Relaxed structures: Ag(111) on HfO2(110) (polar orthorhombic hafnia structure)

The metal film is strained to fit the substrate, and the learned potential PET-MAD placed it. DFT then relaxed the substrate's upper half and the film's two nearest planes, with the rest of the film rigid.

The substrate's slab alone (24 Hf and 48 O atoms), relaxed in r2SCAN+rVV10:
72
Lattice="0 5.0449 0 -14.4965 0 0 0 0 29.8568" pbc="T T F"
O -9.702 1.201 5.5
O -2.454 1.201 5.5
O -14.096 3.395 5.515
O -6.848 3.395 5.515
O -9.609 3.814 5.672
O -2.361 3.814 5.672
Hf -11.287 0.007 5.947
Hf -4.039 0.007 5.947
O -13.192 0.827 6.04
O -5.944 0.827 6.04
Hf -7.954 4.971 5.973
Hf -0.706 4.971 5.973
O -11.689 3.233 6.796
O -4.441 3.233 6.796
Hf -13.534 2.542 7.247
Hf -9.733 2.509 7.228
Hf -6.286 2.542 7.247
Hf -2.484 2.509 7.228
O -8.044 1.267 7.597
O -0.796 1.267 7.597
O -10.879 0.718 7.706
O -3.631 0.718 7.706
O -8.005 3.81 7.702
O -0.757 3.81 7.702
O -13.146 1.255 9.059
O -5.897 1.255 9.059
O -10.331 3.217 9.101
O -3.083 3.217 9.101
O -13.059 3.787 9.154
O -5.811 3.787 9.154
Hf -7.611 0.016 9.394
Hf -0.362 0.016 9.394
Hf -11.4 5.023 9.566
Hf -4.152 5.023 9.566
O -9.432 0.693 9.977
O -2.184 0.693 9.977
O -7.925 3.215 10.413
O -0.677 3.215 10.413
Hf -13.213 2.501 10.815
Hf -5.964 2.501 10.815
Hf -9.755 2.54 10.987
Hf -2.507 2.54 10.987
O -11.555 1.265 11.227
O -4.307 1.265 11.227
O -14.283 0.695 11.28
O -7.035 0.695 11.28
O -11.469 3.778 11.321
O -4.221 3.778 11.321
O -9.361 1.29 12.678
O -2.113 1.29 12.678
O -13.732 3.242 12.676
O -6.484 3.242 12.676
O -9.322 3.791 12.784
O -2.074 3.791 12.784
Hf -11.079 0.022 13.134
Hf -3.831 0.022 13.134
Hf -7.632 5.033 13.153
Hf -0.384 5.033 13.153
O -12.924 0.713 13.584
O -5.676 0.713 13.584
O -11.421 3.352 14.342
O -4.173 3.352 14.342
Hf -13.326 2.53 14.434
Hf -9.412 2.451 14.407
Hf -6.078 2.53 14.434
Hf -2.164 2.451 14.407
O -7.756 1.293 14.709
O -0.508 1.293 14.709
O -10.518 0.875 14.865
O -3.27 0.875 14.865
O -7.664 3.726 14.882
O -0.415 3.726 14.882

The strained film alone (40 Ag atoms), relaxed in r2SCAN+rVV10:
40
Lattice="0 5.0449 0 -14.4965 0 0 0 0 29.8568" pbc="T T F"
Ag -14.221 1.686 17.071
Ag -11.322 1.686 17.071
Ag -8.422 1.686 17.071
Ag -5.523 1.686 17.071
Ag -2.624 1.686 17.071
Ag -12.771 4.208 17.071
Ag -9.872 4.208 17.071
Ag -6.973 4.208 17.071
Ag -4.073 4.208 17.071
Ag -1.174 4.208 17.071
Ag -12.771 0.834 19.398
Ag -9.871 0.834 19.398
Ag -6.972 0.834 19.398
Ag -4.073 0.834 19.398
Ag -1.173 0.834 19.398
Ag -14.22 3.356 19.398
Ag -11.321 3.356 19.398
Ag -8.422 3.356 19.398
Ag -5.522 3.356 19.398
Ag -2.623 3.356 19.398
Ag -12.769 2.508 21.726
Ag -9.87 2.508 21.726
Ag -6.97 2.508 21.726
Ag -4.071 2.508 21.726
Ag -1.172 2.508 21.726
Ag -14.219 5.031 21.726
Ag -11.319 5.031 21.726
Ag -8.42 5.031 21.726
Ag -5.521 5.031 21.726
Ag -2.622 5.031 21.726
Ag -14.219 1.668 24.079
Ag -11.319 1.668 24.079
Ag -8.42 1.668 24.079
Ag -5.521 1.668 24.079
Ag -2.621 1.668 24.079
Ag -12.769 4.19 24.079
Ag -9.87 4.19 24.079
Ag -6.97 4.19 24.079
Ag -4.071 4.19 24.079
Ag -1.172 4.19 24.079
